Relaxed structures from a DFT study of SiHBr adsorbed on Si-terminated tetragonal WSi2(112)

They can include metastable forms and reference structures, such as a clean host or a free molecule. Learned potentials proposed many of the starting structures, and made any amorphous part.

A slab (BrHSi61W24), relaxed in rev-vdW-DF2 with the first 48 atoms held:
87
Lattice="12.8777 0 0 -3.2607 9.6582 0 0 0 25" pbc="T T F"
Si 3.079 3.092 6
Si 9.518 3.092 6
Si -0.154 6.311 6
Si 6.285 6.311 6
Si 3.051 9.531 6
Si 9.49 9.531 6
Si 5.51 2.3 6.67
Si 11.949 2.3 6.67
Si 2.276 5.519 6.67
Si 8.715 5.519 6.67
Si -0.957 8.739 6.67
Si 5.482 8.739 6.67
W 1.479 1.485 7.322
W 7.918 1.485 7.322
W 4.685 4.705 7.322
W 11.124 4.705 7.322
W 1.451 7.924 7.322
W 7.89 7.924 7.322
Si 3.887 0.671 7.973
Si 10.326 0.671 7.973
Si 0.654 3.89 7.973
Si 7.093 3.89 7.973
Si 3.86 7.109 7.973
Si 10.299 7.109 7.973
Si 3.085 3.098 8.643
Si 9.524 3.098 8.643
Si -0.148 6.317 8.643
Si 6.29 6.317 8.643
Si 3.057 9.537 8.643
Si 9.496 9.537 8.643
W 5.493 2.283 9.294
W 11.932 2.283 9.294
W 2.26 5.503 9.294
W 8.699 5.503 9.294
W -0.973 8.722 9.294
W 5.465 8.722 9.294
Si 1.462 1.468 9.946
Si 7.901 1.468 9.946
Si 4.668 4.688 9.946
Si 11.107 4.688 9.946
Si 1.435 7.907 9.946
Si 7.874 7.907 9.946
Si 3.893 0.676 10.616
Si 10.332 0.676 10.616
Si 0.66 3.896 10.616
Si 7.099 3.896 10.616
Si 3.866 7.115 10.616
Si 10.304 7.115 10.616
W 3.076 3.091 11.285
W 9.513 3.088 11.271
W -0.161 6.314 11.279
W 6.279 6.308 11.27
W 3.044 9.528 11.268
W 9.495 9.527 11.277
Si 5.513 2.281 11.894
Si 11.952 2.292 11.877
Si 2.269 5.517 11.883
Si 8.71 5.511 11.873
Si -0.953 8.743 11.917
Si 5.479 8.737 11.881
Si 4.659 4.716 12.719
Si 1.453 1.46 12.764
Si 7.884 1.481 12.764
Si 11.083 4.686 12.755
Si 1.405 7.921 12.776
Si 7.846 7.909 12.759
W 3.939 0.717 13.23
W 10.358 0.703 13.181
W 0.687 3.921 13.187
W 7.14 3.935 13.18
W 3.893 7.14 13.175
W 10.319 7.121 13.168
Si 3.009 3.104 13.9
Si 9.465 3.098 13.889
Si -0.213 6.318 13.893
Si 6.232 6.326 13.89
Si 3.019 9.535 13.876
Si 9.417 9.546 13.881
Si 11.827 2.554 14.38
Si 5.355 2.667 14.378
Si 2.148 5.801 14.388
Si 8.612 5.754 14.37
Si 5.379 8.967 14.392
Si -1.223 8.866 14.498
Si 3.531 0.398 15.744
H 2.949 1.432 16.658
Br 1.664 8.835 17.053

A slab (BrHSi61W24), relaxed in rev-vdW-DF2 with the first 48 atoms held:
87
Lattice="12.8777 0 0 -3.2607 9.6582 0 0 0 25" pbc="T T F"
Si 3.079 3.092 6
Si 9.518 3.092 6
Si -0.154 6.311 6
Si 6.285 6.311 6
Si 3.051 9.531 6
Si 9.49 9.531 6
Si 5.51 2.3 6.67
Si 11.949 2.3 6.67
Si 2.276 5.519 6.67
Si 8.715 5.519 6.67
Si -0.957 8.739 6.67
Si 5.482 8.739 6.67
W 1.479 1.485 7.322
W 7.918 1.485 7.322
W 4.685 4.705 7.322
W 11.124 4.705 7.322
W 1.451 7.924 7.322
W 7.89 7.924 7.322
Si 3.887 0.671 7.973
Si 10.326 0.671 7.973
Si 0.654 3.89 7.973
Si 7.093 3.89 7.973
Si 3.86 7.109 7.973
Si 10.299 7.109 7.973
Si 3.085 3.098 8.643
Si 9.524 3.098 8.643
Si -0.148 6.317 8.643
Si 6.29 6.317 8.643
Si 3.057 9.537 8.643
Si 9.496 9.537 8.643
W 5.493 2.283 9.294
W 11.932 2.283 9.294
W 2.26 5.503 9.294
W 8.699 5.503 9.294
W -0.973 8.722 9.294
W 5.465 8.722 9.294
Si 1.462 1.468 9.946
Si 7.901 1.468 9.946
Si 4.668 4.688 9.946
Si 11.107 4.688 9.946
Si 1.435 7.907 9.946
Si 7.874 7.907 9.946
Si 3.893 0.676 10.616
Si 10.332 0.676 10.616
Si 0.66 3.896 10.616
Si 7.099 3.896 10.616
Si 3.866 7.115 10.616
Si 10.304 7.115 10.616
W 3.072 3.088 11.27
W 9.523 3.089 11.281
W -0.158 6.31 11.284
W 6.281 6.308 11.272
W 3.044 9.527 11.272
W 9.484 9.533 11.276
Si 5.505 2.299 11.883
Si 11.951 2.303 11.92
Si 2.282 5.499 11.883
Si 8.72 5.511 11.879
Si -0.966 8.736 11.883
Si 5.476 8.73 11.872
Si 1.42 7.938 12.715
Si 1.434 1.476 12.768
Si 7.872 1.469 12.758
Si 4.653 4.702 12.765
Si 11.103 4.678 12.77
Si 7.85 7.905 12.753
W 3.917 0.7 13.181
W 10.346 0.68 13.165
W 0.712 3.932 13.231
W 7.125 3.923 13.182
W 10.332 7.14 13.184
W 3.906 7.156 13.179
Si 3.055 3.102 13.873
Si 9.435 3.107 13.885
Si -0.236 6.314 13.908
Si 6.232 6.318 13.889
Si 3.001 9.546 13.891
Si 9.43 9.538 13.891
Si 2.108 5.909 14.347
Si 5.417 2.519 14.399
Si 8.592 5.779 14.383
Si -1.08 8.995 14.39
Si 5.383 8.973 14.372
Si 11.653 2.443 14.501
Si 0.423 3.42 15.723
H 1.277 2.489 16.521
Br -0.213 5.033 17.196

A slab (BrHSi61W24), relaxed in rev-vdW-DF2 with the first 48 atoms held:
87
Lattice="12.8777 0 0 -3.2607 9.6582 0 0 0 25" pbc="T T F"
Si 3.079 3.092 6
Si 9.518 3.092 6
Si -0.154 6.311 6
Si 6.285 6.311 6
Si 3.051 9.531 6
Si 9.49 9.531 6
Si 5.51 2.3 6.67
Si 11.949 2.3 6.67
Si 2.276 5.519 6.67
Si 8.715 5.519 6.67
Si -0.957 8.739 6.67
Si 5.482 8.739 6.67
W 1.479 1.485 7.322
W 7.918 1.485 7.322
W 4.685 4.705 7.322
W 11.124 4.705 7.322
W 1.451 7.924 7.322
W 7.89 7.924 7.322
Si 3.887 0.671 7.973
Si 10.326 0.671 7.973
Si 0.654 3.89 7.973
Si 7.093 3.89 7.973
Si 3.86 7.109 7.973
Si 10.299 7.109 7.973
Si 3.085 3.098 8.643
Si 9.524 3.098 8.643
Si -0.148 6.317 8.643
Si 6.29 6.317 8.643
Si 3.057 9.537 8.643
Si 9.496 9.537 8.643
W 5.493 2.283 9.294
W 11.932 2.283 9.294
W 2.26 5.503 9.294
W 8.699 5.503 9.294
W -0.973 8.722 9.294
W 5.465 8.722 9.294
Si 1.462 1.468 9.946
Si 7.901 1.468 9.946
Si 4.668 4.688 9.946
Si 11.107 4.688 9.946
Si 1.435 7.907 9.946
Si 7.874 7.907 9.946
Si 3.893 0.676 10.616
Si 10.332 0.676 10.616
Si 0.66 3.896 10.616
Si 7.099 3.896 10.616
Si 3.866 7.115 10.616
Si 10.304 7.115 10.616
W 3.082 3.079 11.277
W 9.519 3.086 11.266
W -0.156 6.314 11.278
W 6.282 6.309 11.273
W 3.046 9.531 11.276
W 9.481 9.528 11.27
Si 11.94 2.299 11.88
Si 2.277 5.513 11.882
Si 8.713 5.52 11.876
Si 5.476 8.728 11.878
Si -0.98 8.75 11.854
Si 5.497 2.289 11.955
Si 7.933 1.479 12.67
Si 1.447 1.456 12.766
Si 4.684 4.667 12.762
Si 11.101 4.668 12.766
Si 1.453 7.894 12.752
Si 7.868 7.885 12.763
W 3.895 0.703 13.238
W 10.343 0.702 13.181
W 0.679 3.922 13.176
W 7.14 3.917 13.176
W 3.893 7.143 13.185
W 10.316 7.141 13.181
Si 9.522 3.042 13.889
Si 3.061 3.069 13.873
Si -0.138 6.241 13.895
Si 6.286 6.243 13.896
Si 3.054 9.487 13.878
Si 9.483 9.498 13.888
Si -0.748 8.567 14.304
Si -0.744 2.226 14.393
Si 2.491 5.434 14.398
Si 8.898 5.43 14.364
Si 5.713 8.622 14.379
Si 5.981 2.154 14.597
Si 4.216 1.162 15.74
H 3.286 1.926 16.632
Br 1.635 9.07 17.067

A slab (BrHSi61W24), relaxed in rev-vdW-DF2 with the first 48 atoms held:
87
Lattice="12.8777 0 0 -3.2607 9.6582 0 0 0 25" pbc="T T F"
Si 3.079 3.092 6
Si 9.518 3.092 6
Si -0.154 6.311 6
Si 6.285 6.311 6
Si 3.051 9.531 6
Si 9.49 9.531 6
Si 5.51 2.3 6.67
Si 11.949 2.3 6.67
Si 2.276 5.519 6.67
Si 8.715 5.519 6.67
Si -0.957 8.739 6.67
Si 5.482 8.739 6.67
W 1.479 1.485 7.322
W 7.918 1.485 7.322
W 4.685 4.705 7.322
W 11.124 4.705 7.322
W 1.451 7.924 7.322
W 7.89 7.924 7.322
Si 3.887 0.671 7.973
Si 10.326 0.671 7.973
Si 0.654 3.89 7.973
Si 7.093 3.89 7.973
Si 3.86 7.109 7.973
Si 10.299 7.109 7.973
Si 3.085 3.098 8.643
Si 9.524 3.098 8.643
Si -0.148 6.317 8.643
Si 6.29 6.317 8.643
Si 3.057 9.537 8.643
Si 9.496 9.537 8.643
W 5.493 2.283 9.294
W 11.932 2.283 9.294
W 2.26 5.503 9.294
W 8.699 5.503 9.294
W -0.973 8.722 9.294
W 5.465 8.722 9.294
Si 1.462 1.468 9.946
Si 7.901 1.468 9.946
Si 4.668 4.688 9.946
Si 11.107 4.688 9.946
Si 1.435 7.907 9.946
Si 7.874 7.907 9.946
Si 3.893 0.676 10.616
Si 10.332 0.676 10.616
Si 0.66 3.896 10.616
Si 7.099 3.896 10.616
Si 3.866 7.115 10.616
Si 10.304 7.115 10.616
W 3.081 3.084 11.266
W 9.532 3.102 11.331
W -0.158 6.312 11.274
W 6.275 6.312 11.269
W 3.041 9.53 11.273
W 9.499 9.526 11.287
Si 5.502 2.291 11.88
Si 11.932 2.302 11.928
Si 2.275 5.52 11.872
Si 8.715 5.511 11.878
Si -0.964 8.727 11.88
Si 5.47 8.735 11.881
Si 1.491 1.463 12.69
Si 11.131 4.705 12.727
Si 1.429 7.894 12.745
Si 7.837 7.908 12.738
Si 7.868 1.452 12.75
Si 4.652 4.68 12.752
W 3.908 0.7 13.186
W 10.34 0.679 13.161
W 0.708 3.915 13.158
W 7.112 3.927 13.175
W 3.885 7.143 13.19
W 10.325 7.14 13.184
Si 9.388 3.029 13.936
Si 3.058 3.076 13.883
Si -0.171 6.255 13.898
Si 6.223 6.324 13.882
Si 3.015 9.536 13.894
Si 9.456 9.466 13.895
Si 5.479 2.44 14.394
Si 2.314 5.559 14.369
Si 8.57 5.766 14.36
Si -0.791 8.666 14.386
Si 5.434 8.915 14.392
Si -0.569 2.118 14.452
Si 10.693 2.935 15.895
H 9.949 2.004 16.801
Br 11.132 4.79 17.127

A slab (BrHSi61W24), relaxed in rev-vdW-DF2 with the first 48 atoms held:
87
Lattice="12.8777 0 0 -3.2607 9.6582 0 0 0 25" pbc="T T F"
Si 3.079 3.092 6
Si 9.518 3.092 6
Si -0.154 6.311 6
Si 6.285 6.311 6
Si 3.051 9.531 6
Si 9.49 9.531 6
Si 5.51 2.3 6.67
Si 11.949 2.3 6.67
Si 2.276 5.519 6.67
Si 8.715 5.519 6.67
Si -0.957 8.739 6.67
Si 5.482 8.739 6.67
W 1.479 1.485 7.322
W 7.918 1.485 7.322
W 4.685 4.705 7.322
W 11.124 4.705 7.322
W 1.451 7.924 7.322
W 7.89 7.924 7.322
Si 3.887 0.671 7.973
Si 10.326 0.671 7.973
Si 0.654 3.89 7.973
Si 7.093 3.89 7.973
Si 3.86 7.109 7.973
Si 10.299 7.109 7.973
Si 3.085 3.098 8.643
Si 9.524 3.098 8.643
Si -0.148 6.317 8.643
Si 6.29 6.317 8.643
Si 3.057 9.537 8.643
Si 9.496 9.537 8.643
W 5.493 2.283 9.294
W 11.932 2.283 9.294
W 2.26 5.503 9.294
W 8.699 5.503 9.294
W -0.973 8.722 9.294
W 5.465 8.722 9.294
Si 1.462 1.468 9.946
Si 7.901 1.468 9.946
Si 4.668 4.688 9.946
Si 11.107 4.688 9.946
Si 1.435 7.907 9.946
Si 7.874 7.907 9.946
Si 3.893 0.676 10.616
Si 10.332 0.676 10.616
Si 0.66 3.896 10.616
Si 7.099 3.896 10.616
Si 3.866 7.115 10.616
Si 10.304 7.115 10.616
W 3.088 3.087 11.291
W 9.507 3.091 11.273
W -0.141 6.322 11.321
W 6.287 6.303 11.266
W 3.047 9.533 11.273
W 9.483 9.53 11.27
Si 5.503 2.289 11.882
Si 11.936 2.294 11.88
Si 2.258 5.522 11.923
Si 8.707 5.513 11.879
Si -0.955 8.729 11.885
Si 5.482 8.739 11.874
Si 1.428 1.463 12.741
Si 7.898 1.456 12.747
Si 4.696 4.683 12.704
Si 11.075 4.669 12.744
Si 1.459 7.926 12.717
Si 7.863 7.896 12.756
W 3.916 0.701 13.188
W 10.352 0.704 13.189
W 0.664 3.9 13.157
W 7.115 3.921 13.186
W 3.91 7.136 13.156
W 10.327 7.141 13.177
Si 3.044 3.02 13.899
Si 9.489 3.091 13.894
Si -0.251 6.237 13.928
Si 6.276 6.295 13.883
Si 3.046 9.481 13.893
Si 9.431 9.539 13.883
Si 5.688 2.222 14.389
Si 11.917 2.462 14.391
Si 2.622 5.323 14.444
Si 8.74 5.605 14.395
Si 5.545 8.752 14.374
Si -1.099 8.978 14.376
Si 1.184 6.505 15.825
H 1.628 7.834 16.369
Br 0.009 5.515 17.478
